Relaxed surfaces of Hf3SnO7 (P21/c)

Miller indices refer to the conventional cell with roughly a = 20.4 Å, b = 5.2 Å, c = 5.3 Å, beta = 96.8°. A slab's termination, or an adsorbate's site, needn't be the most stable one. Unless it was free, the lattice is the bulk crystal's, which may come from another functional.

A (100) slab (12 Hf, 28 O and 4 Sn atoms), relaxed in r2SCAN:
44
Lattice="5.1919 0 0 0 5.3107 0 0 0 32.4699" pbc="T T F"
Sn 0.162 0.092 7.495
Sn 2.434 2.747 7.495
O 3.923 1.368 8.431
O 3.865 4.023 8.431
O 1.291 1.491 8.892
O 1.305 4.147 8.892
Hf 2.797 0.13 9.805
Hf 4.991 2.786 9.805
O 3.481 1.863 10.855
O 4.307 4.518 10.855
O 1.709 0.126 11.536
O 0.887 2.782 11.536
Hf 2.383 1.87 12.586
Hf 0.213 4.525 12.586
O 3.931 0.499 13.455
O 3.857 3.154 13.455
O 1.258 0.649 13.975
O 1.338 3.304 13.975
Hf 4.975 1.934 14.844
Hf 2.813 4.59 14.844
O 3.467 1.032 15.886
O 4.321 3.688 15.886
O 0.871 1.931 16.584
O 1.725 4.587 16.584
Hf 2.379 1.03 17.626
Hf 0.217 3.685 17.626
O 3.854 2.315 18.495
O 3.934 4.97 18.495
O 1.335 2.465 19.015
O 1.261 5.12 19.015
Hf 4.979 1.094 19.884
Hf 2.809 3.749 19.884
O 3.483 0.182 20.934
O 4.305 2.838 20.934
O 0.885 1.101 21.615
O 1.711 3.756 21.615
Hf 2.395 0.178 22.665
Hf 0.201 2.833 22.665
O 3.887 1.472 23.578
O 3.901 4.128 23.578
O 1.327 1.596 24.039
O 1.269 4.251 24.039
Sn 5.03 0.216 24.975
Sn 2.758 2.872 24.975
